Relaxed structures from a DFT study of these cases:
- dichlorobis(cyclopentadienyl)hafnium adsorbed on a full inhibitor layer of bis(dimethylamino)dimethylsilane (bound by SiMe2(NMe2)2 → SiC6H17N2* + ½ H2; 1.9 per nm²) on bare Ru(0001)
- the reaction HfCp2Cl2 → Hf(C5H5)2Cl* + Cl* (HfCp2Cl2 = dichlorobis(cyclopentadienyl)hafnium) at a full inhibitor layer of bis(dimethylamino)dimethylsilane (bound by SiMe2(NMe2)2 → SiC6H17N2* + ½ H2; 1.9 per nm²) on bare Ru(0001)
- the reaction HfCp2Cl2 → C10H9Cl2Hf* + H* (by C-H scission; HfCp2Cl2 = dichlorobis(cyclopentadienyl)hafnium) at a full inhibitor layer of bis(dimethylamino)dimethylsilane (bound by SiMe2(NMe2)2 → SiC6H17N2* + ½ H2; 1.9 per nm²) on bare Ru(0001)
- the reaction [C6H17N2Si]* + HfCp2Cl2 → Cl* + [C6H17N2Si]Hf(C5H5)2Cl* (HfCp2Cl2 = dichlorobis(cyclopentadienyl)hafnium) at a full inhibitor layer of bis(dimethylamino)dimethylsilane (bound by SiMe2(NMe2)2 → SiC6H17N2* + ½ H2; 1.9 per nm²) on bare Ru(0001)
- dichlorobis(cyclopentadienyl)hafnium adsorbed on a full inhibitor layer of bis(dimethylamino)dimethylsilane (bound by SiMe2(NMe2)2 → SiC6H17N2* + ½ H2; 1.9 per nm²), less one molecule per cell, on bare Ru(0001)
- the reaction HfCp2Cl2 → Hf(C5H5)2Cl* + Cl* (HfCp2Cl2 = dichlorobis(cyclopentadienyl)hafnium) at a full inhibitor layer of bis(dimethylamino)dimethylsilane (bound by SiMe2(NMe2)2 → SiC6H17N2* + ½ H2; 1.9 per nm²), less one molecule per cell, on bare Ru(0001)

They can include metastable forms and reference structures, such as a clean host or a free molecule. Learned potentials proposed many of the starting structures, and made any amorphous part.

A slab (C28Cl2H61HfN6Ru100Si3), relaxed in r2SCAN+rVV10 with the first 50 atoms held:
201
Lattice="13.485 0 0 -6.7425 11.6784 0 0 0 30" pbc="T T F"
Ru 0 1.557 6
Ru 2.697 1.557 6
Ru 5.394 1.557 6
Ru 8.091 1.557 6
Ru 10.788 1.557 6
Ru -1.349 3.893 6
Ru 1.348 3.893 6
Ru 4.045 3.893 6
Ru 6.742 3.893 6
Ru 9.439 3.893 6
Ru -2.697 6.229 6
Ru 0 6.229 6
Ru 2.697 6.229 6
Ru 5.394 6.229 6
Ru 8.091 6.229 6
Ru -4.046 8.564 6
Ru -1.349 8.564 6
Ru 1.348 8.564 6
Ru 4.045 8.564 6
Ru 6.742 8.564 6
Ru -5.394 10.9 6
Ru -2.697 10.9 6
Ru 0 10.9 6
Ru 2.697 10.9 6
Ru 5.394 10.9 6
Ru 1.348 0.779 8.126
Ru 4.045 0.779 8.126
Ru 6.742 0.779 8.126
Ru 9.439 0.779 8.126
Ru 12.136 0.779 8.126
Ru 0 3.114 8.126
Ru 2.697 3.114 8.126
Ru 5.394 3.114 8.126
Ru 8.091 3.114 8.126
Ru 10.788 3.114 8.126
Ru -1.349 5.45 8.126
Ru 1.348 5.45 8.126
Ru 4.045 5.45 8.126
Ru 6.742 5.45 8.126
Ru 9.439 5.45 8.126
Ru -2.697 7.786 8.126
Ru 0 7.786 8.126
Ru 2.697 7.786 8.126
Ru 5.394 7.786 8.126
Ru 8.091 7.786 8.126
Ru -4.046 10.121 8.126
Ru -1.349 10.121 8.126
Ru 1.348 10.121 8.126
Ru 4.045 10.121 8.126
Ru 6.742 10.121 8.126
Ru 2.694 1.551 10.241
Ru 10.784 1.557 10.245
Ru -1.348 3.885 10.243
Ru 9.45 3.876 10.227
Ru 5.396 6.231 10.232
Ru 8.093 6.226 10.249
Ru -1.35 8.572 10.248
Ru -5.401 10.902 10.247
Ru 2.694 10.901 10.24
Ru -0.003 1.567 10.256
Ru 5.388 1.554 10.257
Ru 8.082 1.553 10.263
Ru 1.339 3.891 10.251
Ru 4.056 3.904 10.256
Ru 6.737 3.89 10.261
Ru -2.695 6.23 10.253
Ru 0.003 6.231 10.26
Ru 2.712 6.224 10.269
Ru -4.037 8.578 10.251
Ru 1.34 8.556 10.252
Ru 4.054 8.553 10.256
Ru 6.744 8.563 10.261
Ru -2.696 10.891 10.273
Ru -0.014 10.899 10.274
Ru 5.396 10.898 10.254
Ru 1.311 0.815 12.27
Ru 4.065 0.805 12.28
Ru 6.716 0.794 12.301
Ru 9.415 0.772 12.288
Ru 12.15 0.792 12.303
Ru -0.041 3.101 12.302
Ru 2.708 3.117 12.316
Ru 5.423 3.08 12.303
Ru 8.089 3.099 12.331
Ru -1.327 5.44 12.281
Ru 1.359 5.431 12.325
Ru 9.448 5.396 12.28
Ru 6.713 5.451 12.295
Ru -2.753 7.757 12.316
Ru -0.026 7.755 12.296
Ru 2.697 7.802 12.307
Ru 5.409 7.775 12.3
Ru 8.102 7.791 12.296
Ru 1.36 10.129 12.288
Ru 4.053 10.111 12.291
Ru 6.719 10.125 12.283
Ru 10.782 3.118 12.376
Ru 4.033 5.41 12.383
Ru -1.355 10.098 12.395
Ru -4.106 10.185 12.362
C 2.861 4.693 14.045
C 9.599 3.795 14.068
H 1.826 5.144 14.24
H 11.508 0.411 14.342
H 8.557 3.346 14.257
H 2.693 3.577 14.251
H 9.422 4.9 14.264
C -3.554 7.651 14.315
Cl 2.749 9.378 14.268
H 6.832 5.807 14.365
H -0.91 7.648 14.442
H 8.816 7.596 14.401
H 9.076 0.588 14.503
H 5.533 7.929 14.537
H 3.641 0.501 14.609
H -1.638 5.422 14.604
N -4.282 10.424 14.62
H 1.901 0.778 14.738
H 0.483 8.742 14.721
N -1.393 9.713 14.682
H 7.12 10.732 14.686
H -3.203 6.766 14.849
H 7.604 9.046 14.93
H 4.4 2.491 15.006
C -0.549 8.528 14.997
C 2.721 0.12 15.061
Si -3.066 9.217 15.128
H 0.231 10.957 15.136
H 5.421 0.094 15.219
C -5.617 10.075 15.157
C 11.614 0.739 15.413
H -0.068 5.257 15.388
C 6.473 5.559 15.409
C -0.81 10.841 15.445
H 12.533 1.316 15.497
H 6.439 4.475 15.492
C 9.227 0.816 15.592
C -1.146 5.165 15.556
C 5.269 7.593 15.576
Si 10.394 3.232 15.687
Si 3.723 5.26 15.651
N 5.21 6.167 15.684
N 10.47 1.502 15.834
H 2.033 7.063 15.85
H 4.315 8.049 15.82
H 8.371 1.422 15.898
N -1.495 3.823 15.951
H 4.957 11.482 15.984
C 4.662 2.638 16.058
H 5.767 2.65 16.108
H 7.258 5.955 16.069
H -0.557 8.29 16.069
H 2.435 11.531 16.114
H 2.8 0.181 16.157
H 6.048 8.002 16.236
H -5.656 10.235 16.244
H -1.436 5.922 16.307
C 2.48 6.337 16.536
H -0.836 10.642 16.525
H 4.334 1.762 16.634
N 4.065 3.839 16.588
H 0.298 3.354 16.944
H 1.669 5.722 16.932
H 8.251 3.445 17.038
C -3.135 9.157 17.008
C 9.279 3.813 17.088
H 9.228 4.906 17.094
C -0.779 3.421 17.151
H -4.011 8.583 17.319
H 3.571 9.583 17.262
H 2.909 6.896 17.37
H -2.258 8.675 17.447
H -1.119 2.444 17.497
H -3.222 10.15 17.458
H 6.861 1.136 17.726
H 10.513 0.492 17.961
H 9.704 3.501 18.048
H -0.914 4.141 17.974
C 4.482 4.061 17.963
H 5.57 4.216 18.05
C 3.613 9.962 18.273
H 3.984 4.936 18.382
H 4.222 3.193 18.579
C 3.702 11.329 18.641
C 6.876 0.779 18.745
Cl 0.39 8.513 18.792
H -1.536 10.968 18.809
C -0.778 11.53 19.331
Hf 1.485 10.555 19.399
H 3.408 8.119 19.496
C 3.531 9.19 19.451
H 8.519 1.967 19.671
C 7.728 1.243 19.787
C 3.69 11.393 20.056
H 10.491 0.617 20.645
C 3.545 10.074 20.571
C -0.461 11.397 20.699
C 7.376 0.57 20.984
H -0.947 10.735 21.4
H 3.557 9.788 21.611
H 7.849 0.693 21.946

A slab (C18H51N6Ru100Si3), relaxed in r2SCAN+rVV10 with the first 50 atoms held:
178
Lattice="13.485 0 0 -6.7425 11.6784 0 0 0 25" pbc="T T F"
Ru 0 1.557 6
Ru 2.697 1.557 6
Ru 5.394 1.557 6
Ru 8.091 1.557 6
Ru 10.788 1.557 6
Ru -1.349 3.893 6
Ru 1.348 3.893 6
Ru 4.045 3.893 6
Ru 6.742 3.893 6
Ru 9.439 3.893 6
Ru -2.697 6.229 6
Ru 0 6.229 6
Ru 2.697 6.229 6
Ru 5.394 6.229 6
Ru 8.091 6.229 6
Ru -4.046 8.564 6
Ru -1.349 8.564 6
Ru 1.348 8.564 6
Ru 4.045 8.564 6
Ru 6.742 8.564 6
Ru -5.394 10.9 6
Ru -2.697 10.9 6
Ru 0 10.9 6
Ru 2.697 10.9 6
Ru 5.394 10.9 6
Ru 1.348 0.779 8.126
Ru 4.045 0.779 8.126
Ru 6.742 0.779 8.126
Ru 9.439 0.779 8.126
Ru 12.136 0.779 8.126
Ru 0 3.114 8.126
Ru 2.697 3.114 8.126
Ru 5.394 3.114 8.126
Ru 8.091 3.114 8.126
Ru 10.788 3.114 8.126
Ru -1.349 5.45 8.126
Ru 1.348 5.45 8.126
Ru 4.045 5.45 8.126
Ru 6.742 5.45 8.126
Ru 9.439 5.45 8.126
Ru -2.697 7.786 8.126
Ru 0 7.786 8.126
Ru 2.697 7.786 8.126
Ru 5.394 7.786 8.126
Ru 8.091 7.786 8.126
Ru -4.046 10.121 8.126
Ru -1.349 10.121 8.126
Ru 1.348 10.121 8.126
Ru 4.045 10.121 8.126
Ru 6.742 10.121 8.126
Ru 2.698 1.548 10.247
Ru 5.384 1.557 10.244
Ru 10.787 1.556 10.244
Ru 1.341 3.888 10.241
Ru 9.452 3.881 10.23
Ru -0.006 6.235 10.247
Ru 2.712 6.229 10.25
Ru 5.397 6.226 10.232
Ru 1.348 8.557 10.246
Ru 6.743 8.568 10.247
Ru 5.396 10.893 10.248
Ru 0.004 1.565 10.257
Ru 8.092 1.554 10.26
Ru -1.347 3.883 10.253
Ru 4.054 3.902 10.257
Ru 6.735 3.893 10.256
Ru -2.703 6.232 10.267
Ru 8.096 6.227 10.258
Ru -4.04 8.572 10.255
Ru -1.357 8.577 10.262
Ru 4.041 8.559 10.251
Ru -5.396 10.9 10.252
Ru -2.695 10.893 10.268
Ru -0.004 10.899 10.254
Ru 2.696 10.898 10.252
Ru 9.432 0.739 12.29
Ru 1.331 0.793 12.287
Ru 4.052 0.813 12.279
Ru 6.75 0.794 12.292
Ru 12.141 0.777 12.309
Ru -0.033 3.092 12.3
Ru 2.705 3.114 12.322
Ru 5.419 3.077 12.3
Ru 8.089 3.106 12.331
Ru -1.326 5.445 12.282
Ru 1.355 5.448 12.317
Ru 9.442 5.416 12.314
Ru 6.712 5.456 12.298
Ru 0.023 7.765 12.28
Ru 2.692 7.824 12.296
Ru 5.388 7.793 12.305
Ru 8.072 7.767 12.271
Ru 1.387 10.121 12.289
Ru 4.035 10.115 12.294
Ru 6.708 10.121 12.276
Ru 10.783 3.101 12.38
Ru 4.011 5.424 12.382
Ru -2.704 7.754 12.358
Ru -4.081 10.139 12.375
Ru -1.316 10.141 12.379
C 9.553 3.708 14.047
C 2.778 4.728 14.013
H 8.439 3.382 14.166
H 2.643 3.614 14.24
H 1.709 5.139 14.187
H 9.508 4.812 14.317
H 5.589 7.894 14.41
H 12.029 0.33 14.474
H 6.707 5.688 14.544
C -2.728 7.601 14.513
N -4.223 10.142 14.632
H -1.474 4.817 14.694
H -0.123 8.297 14.725
H 8.145 8.319 14.691
H 0.865 9.768 14.736
H 7.178 9.809 14.695
N -1.216 10.13 14.654
H 1.344 0.201 14.791
H 6.698 0.186 14.859
H 3.074 0.504 14.857
H 4.969 0.492 14.88
H -3.601 7.043 14.869
H -1.852 7.052 14.865
C -5.386 9.344 15.076
C -0.064 9.319 15.112
H 3.042 11.081 15.094
H 4.072 2.6 15.231
Si -2.725 9.291 15.176
C -4.445 11.494 15.181
C -1.007 11.478 15.221
H -0.919 1.804 15.328
C 11.94 0.916 15.428
C 5.136 7.695 15.422
H 4.173 8.203 15.441
H 1.948 7.305 15.452
H -0.209 4.004 15.62
Si 3.523 5.421 15.619
C 6.281 5.614 15.58
N 10.579 1.255 15.721
Si 10.064 2.904 15.699
C -1.148 4.58 15.713
N 5.023 6.295 15.687
H 6.182 4.555 15.813
C 9.755 0.089 15.955
H 8.716 0.374 16.119
H 5.818 8.181 16.135
H 12.367 0.261 16.206
H -0.909 5.522 16.226
H 7.032 6.063 16.246
H -0.01 9.284 16.21
H 8.036 9.313 16.174
H 7.68 2.465 16.277
C 4.177 2.76 16.308
C 2.246 6.627 16.259
H -0.987 11.449 16.32
H -4.502 11.478 16.278
N -2.177 3.859 16.419
H 5.24 2.6 16.558
H 1.353 6.083 16.577
N 3.734 4.081 16.688
H 3.602 1.982 16.832
C 8.529 2.94 16.775
H 3.363 11.214 16.84
H 8.25 3.975 16.979
H 2.607 7.23 17.095
C -2.744 9.388 17.059
H -3.591 8.823 17.455
H -1.845 8.925 17.472
H -2.806 10.403 17.459
H 8.678 2.433 17.732
H -0.931 2.76 17.746
C -1.755 3.49 17.758
C 4.045 4.369 18.076
H 10.904 3.052 18.32
H -1.407 4.373 18.305
H 5.13 4.354 18.267
H 3.668 5.352 18.361
H 3.581 3.625 18.734

A slab (C28Cl2H61HfN6Ru100Si3, net moment 1 μB), relaxed in r2SCAN+rVV10 with the first 50 atoms held:
201
Lattice="13.485 0 0 -6.7425 11.6784 0 0 0 30" pbc="T T F"
Ru 0 1.557 6
Ru 2.697 1.557 6
Ru 5.394 1.557 6
Ru 8.091 1.557 6
Ru 10.788 1.557 6
Ru -1.349 3.893 6
Ru 1.348 3.893 6
Ru 4.045 3.893 6
Ru 6.742 3.893 6
Ru 9.439 3.893 6
Ru -2.697 6.229 6
Ru 0 6.229 6
Ru 2.697 6.229 6
Ru 5.394 6.229 6
Ru 8.091 6.229 6
Ru -4.046 8.564 6
Ru -1.349 8.564 6
Ru 1.348 8.564 6
Ru 4.045 8.564 6
Ru 6.742 8.564 6
Ru -5.394 10.9 6
Ru -2.697 10.9 6
Ru 0 10.9 6
Ru 2.697 10.9 6
Ru 5.394 10.9 6
Ru 1.348 0.779 8.126
Ru 4.045 0.779 8.126
Ru 6.742 0.779 8.126
Ru 9.439 0.779 8.126
Ru 12.136 0.779 8.126
Ru 0 3.114 8.126
Ru 2.697 3.114 8.126
Ru 5.394 3.114 8.126
Ru 8.091 3.114 8.126
Ru 10.788 3.114 8.126
Ru -1.349 5.45 8.126
Ru 1.348 5.45 8.126
Ru 4.045 5.45 8.126
Ru 6.742 5.45 8.126
Ru 9.439 5.45 8.126
Ru -2.697 7.786 8.126
Ru 0 7.786 8.126
Ru 2.697 7.786 8.126
Ru 5.394 7.786 8.126
Ru 8.091 7.786 8.126
Ru -4.046 10.121 8.126
Ru -1.349 10.121 8.126
Ru 1.348 10.121 8.126
Ru 4.045 10.121 8.126
Ru 6.742 10.121 8.126
Ru 2.694 1.551 10.241
Ru 10.784 1.557 10.245
Ru -1.347 3.885 10.243
Ru 9.45 3.876 10.227
Ru 5.396 6.23 10.232
Ru 8.093 6.226 10.249
Ru -1.349 8.572 10.248
Ru -5.401 10.902 10.247
Ru 2.694 10.901 10.241
Ru -0.003 1.567 10.256
Ru 5.388 1.554 10.257
Ru 8.082 1.553 10.263
Ru 1.34 3.891 10.251
Ru 4.056 3.904 10.257
Ru 6.738 3.89 10.262
Ru -2.695 6.23 10.253
Ru 0.003 6.231 10.26
Ru 2.712 6.223 10.269
Ru -4.037 8.578 10.251
Ru 1.339 8.556 10.252
Ru 4.054 8.553 10.256
Ru 6.744 8.563 10.261
Ru -2.696 10.891 10.273
Ru -0.014 10.899 10.274
Ru 5.396 10.898 10.254
Ru 1.312 0.815 12.27
Ru 4.065 0.805 12.28
Ru 6.715 0.794 12.301
Ru 9.415 0.771 12.289
Ru 12.15 0.791 12.303
Ru -0.041 3.101 12.302
Ru 2.708 3.117 12.316
Ru 5.424 3.079 12.304
Ru 8.089 3.1 12.331
Ru -1.327 5.44 12.281
Ru 1.36 5.432 12.325
Ru 9.448 5.396 12.279
Ru 6.713 5.451 12.295
Ru -2.753 7.757 12.315
Ru -0.026 7.755 12.296
Ru 2.697 7.802 12.307
Ru 5.409 7.774 12.3
Ru 8.103 7.791 12.295
Ru 1.36 10.129 12.289
Ru 4.052 10.111 12.291
Ru 6.719 10.125 12.283
Ru 10.783 3.118 12.375
Ru 4.033 5.409 12.384
Ru -1.355 10.098 12.396
Ru -4.106 10.185 12.361
C 2.865 4.696 14.049
C 9.602 3.799 14.066
H 1.83 5.148 14.243
H 11.517 0.415 14.349
H 8.561 3.347 14.259
H 2.695 3.581 14.253
H 9.422 4.904 14.261
C -3.556 7.649 14.312
Cl 2.746 9.377 14.267
H 6.831 5.806 14.366
H -0.91 7.645 14.439
H 8.814 7.591 14.399
H 9.083 0.616 14.497
H 5.525 7.936 14.54
H 3.64 0.498 14.612
H -1.628 5.437 14.599
N -4.285 10.422 14.617
H 1.9 0.776 14.738
H 0.48 8.741 14.729
N -1.396 9.71 14.683
H 7.117 10.729 14.677
H -3.203 6.764 14.847
H 7.602 9.043 14.925
H 4.392 2.493 14.998
C -0.553 8.525 14.998
C 2.719 0.118 15.061
Si -3.07 9.214 15.128
H 5.43 0.092 15.216
C -5.621 10.073 15.151
H 0.234 10.938 15.163
C 11.625 0.749 15.417
H -0.059 5.273 15.383
C 6.474 5.565 15.413
H 12.545 1.325 15.496
H 6.442 4.482 15.503
C -0.814 10.834 15.453
C 9.241 0.826 15.589
C -1.136 5.176 15.55
C 5.268 7.598 15.58
Si 10.406 3.243 15.682
Si 3.728 5.259 15.657
N 5.211 6.172 15.688
N 10.481 1.515 15.835
H 4.316 8.054 15.832
H 8.383 1.423 15.91
N -1.48 3.831 15.938
H 2.031 7.057 15.867
C 4.661 2.633 16.049
H 4.967 11.496 15.995
H 5.767 2.634 16.093
H 7.261 5.966 16.068
H -0.567 8.283 16.069
H 2.46 11.533 16.093
H 2.794 0.177 16.157
H 6.051 8.007 16.235
H -5.662 10.234 16.238
H -1.429 5.928 16.305
C 2.483 6.331 16.549
H -0.862 10.637 16.532
H 4.327 1.758 16.623
N 4.081 3.838 16.588
H 0.315 3.357 16.927
H 1.677 5.71 16.947
C -3.147 9.147 17.006
C -0.761 3.426 17.136
H 8.278 3.453 17.055
C 9.301 3.839 17.083
H 9.232 4.931 17.063
H -4.039 8.591 17.308
H 3.471 9.604 17.263
H 2.917 6.888 17.381
H -2.285 8.641 17.445
H -1.103 2.45 17.483
H -3.211 10.138 17.464
H 6.782 1.105 17.643
H 10.475 0.499 17.986
H 9.743 3.559 18.044
H -0.894 4.145 17.96
C 4.513 4.051 17.959
H 5.605 4.185 18.036
C 3.531 9.972 18.277
H 4.035 4.933 18.386
H 4.245 3.185 18.577
C 6.808 0.815 18.682
C 3.654 11.332 18.659
Cl 0.285 8.562 18.809
H -1.618 11.034 18.857
C -0.839 11.609 19.333
Hf 1.41 10.59 19.416
H 8.486 2.029 19.498
H 3.301 8.122 19.49
C 3.444 9.191 19.451
C 7.687 1.325 19.673
C 3.654 11.384 20.073
C 3.496 10.064 20.573
H 10.471 0.601 20.67
C -0.496 11.549 20.7
C 7.354 0.728 20.912
H -0.978 10.94 21.45
H 3.494 9.77 21.611
H 7.85 0.898 21.855

A slab (C28Cl2H61HfN6Ru100Si3), relaxed in r2SCAN+rVV10 with the first 50 atoms held:
201
Lattice="13.485 0 0 -6.7425 11.6784 0 0 0 30" pbc="T T F"
Ru 0 1.557 6
Ru 2.697 1.557 6
Ru 5.394 1.557 6
Ru 8.091 1.557 6
Ru 10.788 1.557 6
Ru -1.349 3.893 6
Ru 1.348 3.893 6
Ru 4.045 3.893 6
Ru 6.742 3.893 6
Ru 9.439 3.893 6
Ru -2.697 6.229 6
Ru 0 6.229 6
Ru 2.697 6.229 6
Ru 5.394 6.229 6
Ru 8.091 6.229 6
Ru -4.046 8.564 6
Ru -1.349 8.564 6
Ru 1.348 8.564 6
Ru 4.045 8.564 6
Ru 6.742 8.564 6
Ru -5.394 10.9 6
Ru -2.697 10.9 6
Ru 0 10.9 6
Ru 2.697 10.9 6
Ru 5.394 10.9 6
Ru 1.348 0.779 8.126
Ru 4.045 0.779 8.126
Ru 6.742 0.779 8.126
Ru 9.439 0.779 8.126
Ru 12.136 0.779 8.126
Ru 0 3.114 8.126
Ru 2.697 3.114 8.126
Ru 5.394 3.114 8.126
Ru 8.091 3.114 8.126
Ru 10.788 3.114 8.126
Ru -1.349 5.45 8.126
Ru 1.348 5.45 8.126
Ru 4.045 5.45 8.126
Ru 6.742 5.45 8.126
Ru 9.439 5.45 8.126
Ru -2.697 7.786 8.126
Ru 0 7.786 8.126
Ru 2.697 7.786 8.126
Ru 5.394 7.786 8.126
Ru 8.091 7.786 8.126
Ru -4.046 10.121 8.126
Ru -1.349 10.121 8.126
Ru 1.348 10.121 8.126
Ru 4.045 10.121 8.126
Ru 6.742 10.121 8.126
Ru 2.69 1.559 10.249
Ru 8.089 1.554 10.236
Ru 10.804 1.562 10.24
Ru -1.338 3.881 10.248
Ru 1.341 3.891 10.25
Ru 4.063 3.891 10.239
Ru 9.449 3.889 10.246
Ru 2.702 6.229 10.238
Ru 5.409 6.227 10.23
Ru 1.355 8.565 10.24
Ru 4.046 8.572 10.248
Ru 2.698 10.885 10.235
Ru -0.005 1.565 10.275
Ru 5.397 1.553 10.253
Ru 6.738 3.902 10.266
Ru -2.698 6.239 10.252
Ru -0.006 6.228 10.25
Ru 8.082 6.23 10.272
Ru -4.058 8.558 10.264
Ru -1.35 8.569 10.258
Ru 6.748 8.563 10.25
Ru -5.394 10.906 10.252
Ru -2.695 10.898 10.273
Ru 0.022 10.88 10.25
Ru 5.394 10.912 10.254
Ru 1.356 0.778 12.286
Ru 4.022 0.781 12.277
Ru 6.748 0.759 12.263
Ru 9.425 0.777 12.259
Ru 2.707 3.097 12.268
Ru 8.098 3.114 12.264
Ru 10.753 3.153 12.319
Ru 3.997 5.433 12.278
Ru 9.487 5.411 12.296
Ru -1.342 5.482 12.269
Ru 1.337 5.496 12.268
Ru 0.013 7.747 12.28
Ru -2.667 7.79 12.342
Ru 2.68 7.808 12.276
Ru 5.379 7.811 12.29
Ru 4.034 10.085 12.272
Ru 6.707 10.142 12.278
Ru -1.305 10.152 12.311
Ru 12.115 0.773 12.378
Ru 0.02 3.129 12.402
Ru 5.407 3.063 12.358
Ru 6.69 5.446 12.405
Ru 8.119 7.874 12.438
Ru 1.345 10.08 12.4
Ru -4.05 10.154 12.354
H 8.175 6.271 13.211
C -4.423 8.591 14.164
H 9.586 1.012 14.282
C 3.424 4.983 14.291
H 4.82 7.135 14.279
C 10.468 3.489 14.425
H 2.78 4.085 14.367
H -0.651 10.304 14.371
C 0.472 10.417 14.355
N 11.697 0.811 14.617
N 5.475 2.915 14.632
H 7.554 3.186 14.579
N 6.307 5.661 14.643
H 6.492 7.764 14.588
H -5.381 10.573 14.641
H 3.44 11.003 14.577
H 0.643 11.489 14.552
H 10.543 4.543 14.722
C -4.505 9.95 14.691
C 10.307 0.376 14.847
H 4.826 0.926 14.752
H 1.386 1.643 14.834
H 3.529 2.111 14.826
H 9.516 3.117 14.815
N -0.074 3.178 14.774
H -0.881 5.148 14.813
H 2.884 5.787 14.804
H -2.911 7.018 14.774
C -3.243 8.05 14.833
H 7.036 1.532 14.855
C 5.749 7.01 14.866
H 5.705 10.551 14.923
H 0.863 5.059 14.96
H 1.272 7.256 15.043
H 3.216 8.218 15.046
C 6.822 2.571 15.103
Si 4.988 4.553 15.115
C 4.543 1.905 15.162
Si 11.807 2.509 15.174
H 8.185 4.797 15.16
H 0.114 0.169 15.254
C -0.065 4.576 15.262
H -0.431 7.489 15.278
H 8.065 6.53 15.356
C 5.82 11.551 15.354
C 1.024 2.461 15.463
C 7.522 5.593 15.478
C -2.562 9.093 15.547
C -3.344 10.255 15.457
H 1.851 3.149 15.631
C 0.543 7.685 15.735
H 10.012 0.481 15.899
H 5.502 7.166 15.918
H 4.5 9.079 15.877
Si 0.925 9.503 15.937
H -3.116 11.206 15.908
C 3.517 8.62 16.017
H -1.615 9.037 16.059
H 6.933 2.704 16.19
H 6.204 0.26 16.316
H 4.574 1.859 16.259
H 0.724 2.074 16.444
H -0.143 4.623 16.358
H 5.564 11.512 16.418
H 7.264 5.466 16.531
N 2.559 9.581 16.482
H 9.796 5.602 16.694
H 0.622 7.138 16.68
H 3.643 7.782 16.726
C 4.861 4.574 16.995
C 11.643 2.478 17.056
Hf -4.241 8.69 17.147
Cl 6.877 8.928 17.235
H 10.659 2.082 17.324
H 3.934 4.079 17.298
N -0.013 10.16 17.253
C -0.419 11.544 17.318
H -1.81 3.498 17.447
H 4.807 5.598 17.375
H 5.68 4.072 17.516
C 9.813 6.288 17.527
H -1.572 7.04 17.488
H 3.991 10.716 17.518
H 12.385 1.89 17.6
C 3.002 10.268 17.672
H 7.056 0.502 17.85
H -1.376 11.643 17.843
H 2.311 11.067 17.943
C -2.544 7.037 17.956
H 7.74 6.185 18.353
C 8.744 6.573 18.408
H 0.291 8.509 18.527
H 3.097 9.59 18.535
Cl -3.892 10.678 18.469
C 0.062 9.575 18.577
C -2.93 7.779 19.091
H -0.898 9.704 19.087
H 0.823 10.05 19.212
C -4.289 7.508 19.361
H -2.314 8.468 19.642
H 8.601 7.964 20.137
